Relaxed structures from a DFT study of F on C's site next to N on C's site in SiC (P63mc); 4H polytype, on the C site with 4 Si at 1.89 Å and the C site with 4 Si at 1.88 to 1.90 Å

They can include metastable forms, forms that only their symmetry keeps from distorting, and reference structures, such as a clean host or a free molecule. Many lattices were held, and may come from another functional. Learned potentials proposed many of the starting structures, and made any amorphous part.

A supercell with the defect (78 C, 1 F, 1 N and 80 Si atoms), relaxed in r2SCAN:
160
Lattice="-6.1558 10.6622 0 7.6948 -2.6655 -10.0772 -12.3116 -5.3311 0" pbc="T T T"
Si -3.072 -5.328 -10.068
Si 0.017 -5.329 -10.069
Si -7.695 -2.663 -10.066
Si -4.616 -2.664 -10.064
Si -1.537 -2.662 -10.071
Si 1.556 -2.685 -10.068
Si -6.145 0.009 -10.07
Si -3.078 0.004 -10.075
Si 3.077 -0.007 -10.071
Si 6.154 -0.01 -10.065
Si -1.513 4.491 -8.299
C 0.112 5.341 -8.319
C -6.182 -5.352 -8.181
C -3.105 -5.327 -8.182
C -7.697 -2.657 -8.181
C -4.632 -2.658 -8.18
C 4.545 -2.742 -8.195
C -1.57 -2.639 -8.186
C 1.49 -2.634 -8.184
C -9.215 0.005 -8.188
C -6.144 0.032 -8.183
C -3.088 0.041 -8.186
C -0.014 0.024 -8.189
C 3.065 -0.004 -8.184
C -10.785 2.659 -8.189
C -7.7 2.677 -8.189
C -1.54 2.661 -8.239
C 1.541 2.663 -8.19
C -4.595 2.762 -8.197
C -6.231 5.364 -8.189
Si -4.637 -6.228 -7.56
Si -6.17 -3.561 -7.556
Si -3.097 -3.547 -7.558
Si -0.044 -3.527 -7.56
Si -7.683 -0.873 -7.553
Si -4.619 -0.869 -7.557
Si -1.555 -0.861 -7.56
Si 1.519 -0.87 -7.55
Si 4.582 -0.93 -7.565
Si -9.236 1.777 -7.558
Si -6.141 1.825 -7.558
Si -3.084 1.834 -7.561
Si -0.007 1.805 -7.555
Si 3.078 1.777 -7.553
Si 1.555 4.44 -7.577
Si -7.723 4.45 -7.557
Si -0.019 7.075 -7.582
Si -4.655 4.607 -7.548
Si -3.218 7.065 -7.493
F -2.099 5.478 -7.132
C -7.71 -6.238 -5.672
C -9.236 -3.553 -5.657
C -6.162 -3.557 -5.666
C -3.086 -3.556 -5.669
C -10.803 -0.89 -5.669
C -7.7 -0.884 -5.658
C -4.616 -0.875 -5.666
C -1.546 -0.876 -5.669
C 1.525 -0.878 -5.657
C -12.346 1.723 -5.674
C -9.238 1.775 -5.664
C -6.148 1.788 -5.663
C -3.06 1.821 -5.665
C -0.018 1.809 -5.658
C -10.785 4.424 -5.669
C -7.687 4.443 -5.666
C -6.164 7.115 -5.667
C -4.581 4.458 -5.645
C -3.112 7.1 -5.606
N -1.517 4.394 -5.248
Si -6.17 -5.343 -5.056
Si -4.621 -2.661 -5.051
Si -1.544 -2.661 -5.053
Si -3.075 0.026 -5.05
Si -9.236 5.322 -5.055
Si -10.774 -2.662 -5.035
Si -7.693 -2.663 -5.032
Si -9.247 0.001 -5.037
Si -6.155 0.005 -5.035
Si -0.013 0.018 -5.04
Si 3.072 -0.003 -5.038
Si -10.793 2.64 -5.049
Si -7.693 2.667 -5.043
Si -4.612 2.679 -5.038
Si -1.534 2.682 -4.964
Si -6.144 5.339 -5.038
Si -3.044 5.307 -4.951
Si -0.025 5.294 -4.981
Si -4.634 8.003 -5.018
Si -1.554 7.983 -5.038
C -4.608 -2.672 -3.17
C -3.077 0.013 -3.171
C 0 0.01 -3.156
C -10.778 2.657 -3.159
C -7.687 2.656 -3.157
C -12.324 5.322 -3.176
C -9.229 5.318 -3.176
C -6.15 5.33 -3.153
C -7.681 7.998 -3.173
C -9.233 -5.332 -3.149
C -10.77 -2.662 -3.144
C -7.684 -2.663 -3.138
C -12.293 0.005 -3.103
C -9.233 0 -3.146
C -6.149 -0.01 -3.141
C -1.537 2.635 -3.09
C -13.848 2.658 -3.146
C -4.611 2.666 -3.145
C -3.084 5.332 -3.089
C -4.614 7.996 -3.143
Si -3.065 -1.766 -2.57
Si -10.776 6.2 -2.571
Si -7.692 6.215 -2.551
Si -10.77 -4.44 -2.518
Si -7.693 -4.443 -2.522
Si -12.309 -1.782 -2.491
Si -9.228 -1.776 -2.512
Si -6.128 -1.792 -2.498
Si -13.843 0.889 -2.49
Si -10.765 0.89 -2.498
Si -7.688 0.879 -2.517
Si -4.613 0.888 -2.519
Si -1.54 0.873 -2.493
Si -9.23 3.537 -2.546
Si -3.075 3.544 -2.486
Si -15.383 3.553 -2.517
Si -12.311 3.553 -2.523
Si -6.152 3.551 -2.522
Si -4.621 6.224 -2.5
Si -6.136 8.897 -2.546
C -9.22 3.514 -0.655
C -10.766 6.157 -0.711
C -7.687 6.215 -0.659
C -9.171 8.909 -0.713
C -6.095 8.909 -0.674
C -10.766 -4.435 -0.622
C -12.309 -1.778 -0.602
C -9.221 -1.772 -0.619
C -6.081 -1.82 -0.57
C -13.847 0.894 -0.602
C -10.768 0.893 -0.607
C -7.68 0.87 -0.621
C -4.613 0.884 -0.624
C -1.54 0.876 -0.603
C -15.372 3.558 -0.623
C -12.306 3.559 -0.624
C -6.152 3.55 -0.626
C -3.078 3.551 -0.6
C -13.845 6.224 -0.627
C -4.618 6.224 -0.61
Si -9.232 5.279 -0.086
Si -7.615 8.029 -0.113
Si -12.303 -5.328 -0.001
Si -3.085 -0.02 -0.008
Si -16.906 2.672 -0.002
Si -7.683 2.651 -0.003
Si -15.383 5.336 -0.001
Si -12.303 5.345 -0.014
Si -6.154 5.328 -0.003
Si -10.608 7.895 -0.024
